Relaxed point defects in AsMg3N (Pm-3m)

Each is one defect in a periodic cell, named by the atoms that it adds and removes. Nearby atoms may have rearranged, and its site needn't be the most stable one. Unless it was free, the lattice is the bulk crystal's, which may come from another functional.

One N vacancy (As12Mg36N11, net moment 0.5 μB), relaxed in r2SCAN:
59
Lattice="4.2038 8.4077 4.2038 4.2038 4.2038 -8.4077 -12.6115 0 12.6115" pbc="T T T"
Mg 2.239 4.206 -6.153
As 4.231 8.376 -4.235
Mg 1.944 4.209 -2.253
N 2.105 6.306 -2.105
N 6.31 10.51 -2.106
Mg -1.947 4.197 -1.947
Mg 2.253 8.402 -1.944
As 0.009 4.215 0.009
Mg 2.099 6.171 0
As 4.21 8.405 0.004
Mg -2.253 4.209 1.944
Mg 1.947 8.414 1.947
N -2.125 2.11 2.104
Mg -0.045 2.247 2.086
Mg 0 6.171 2.099
N -2.105 6.306 2.105
N 2.108 6.328 2.108
Mg 4.201 10.354 2.09
N 2.102 10.51 2.102
Mg -6.153 4.206 2.239
Mg -1.944 8.402 2.253
Mg -2.105 2.259 4.205
As -8.384 4.244 4.227
As -4.231 4.235 4.235
Mg -2.099 6.149 4.202
Mg 2.099 6.461 4.206
As -4.235 8.376 4.231
As 0.004 8.405 4.21
Mg 2.09 10.354 4.201
Mg -6.428 4.16 6.184
Mg -2.239 8.406 6.153
N -6.312 2.08 6.299
Mg -4.204 2.236 6.309
Mg -4.159 6.16 6.322
N -2.079 6.297 6.304
Mg 0.008 6.465 6.311
Mg -0.008 10.35 6.301
N -2.106 10.51 6.31
Mg -6.184 8.451 6.428
Mg -6.303 2.236 8.408
As -8.377 4.235 8.38
As -4.213 4.192 8.398
Mg -2.09 6.461 8.41
As -4.227 8.368 8.384
As -0.004 8.41 8.401
Mg -2.099 10.354 8.405
Mg -6.29 6.16 8.452
Mg -6.458 8.406 10.373
N -10.507 2.11 10.487
Mg -8.406 2.259 10.507
Mg -8.409 6.149 10.513
N -6.308 6.297 10.533
Mg -4.201 6.461 10.522
Mg -4.206 10.354 10.512
Mg -10.526 2.247 12.567
Mg -6.301 6.465 12.62
As -4.21 8.41 12.607
Mg -6.311 10.35 12.603
Mg -8.405 6.461 14.711
